Relaxed surfaces of Lu2Ti3O7S2 (Cmc21)

Miller indices refer to the conventional cell with roughly a = 28.9 Å, b = 5.3 Å, c = 5.3 Å. A slab's termination, or an adsorbate's site, needn't be the most stable one. Unless it was free, the lattice is the bulk crystal's, which may come from another functional.

A (100) slab (4 Lu, 14 O, 4 S and 6 Ti atoms), relaxed in r2SCAN:
28
Lattice="5.2769 0 0 0 5.2947 0 0 0 27.6937" pbc="T T F"
S 2.632 1.297 7.585
S 5.27 3.998 7.585
Lu 5.27 1.313 8.553
Lu 2.632 3.982 8.553
O 1.315 2.647 9.957
O 3.954 2.648 9.957
O 1.312 0 10.085
O 3.951 0 10.085
Ti 2.63 1.354 10.497
Ti 5.269 3.941 10.497
O 2.654 1.621 12.282
O 0.016 3.673 12.282
O 5.041 0.694 13.847
Ti 3.229 0.909 13.847
Ti 0.591 4.386 13.847
O 2.402 4.601 13.847
O 2.654 1.621 15.412
O 0.016 3.673 15.412
Ti 2.63 1.354 17.197
Ti 5.269 3.941 17.197
O 1.312 0 17.609
O 3.951 0 17.609
O 1.315 2.647 17.736
O 3.954 2.648 17.736
Lu 5.27 1.313 19.141
Lu 2.632 3.982 19.141
S 2.632 1.297 20.109
S 5.27 3.998 20.109
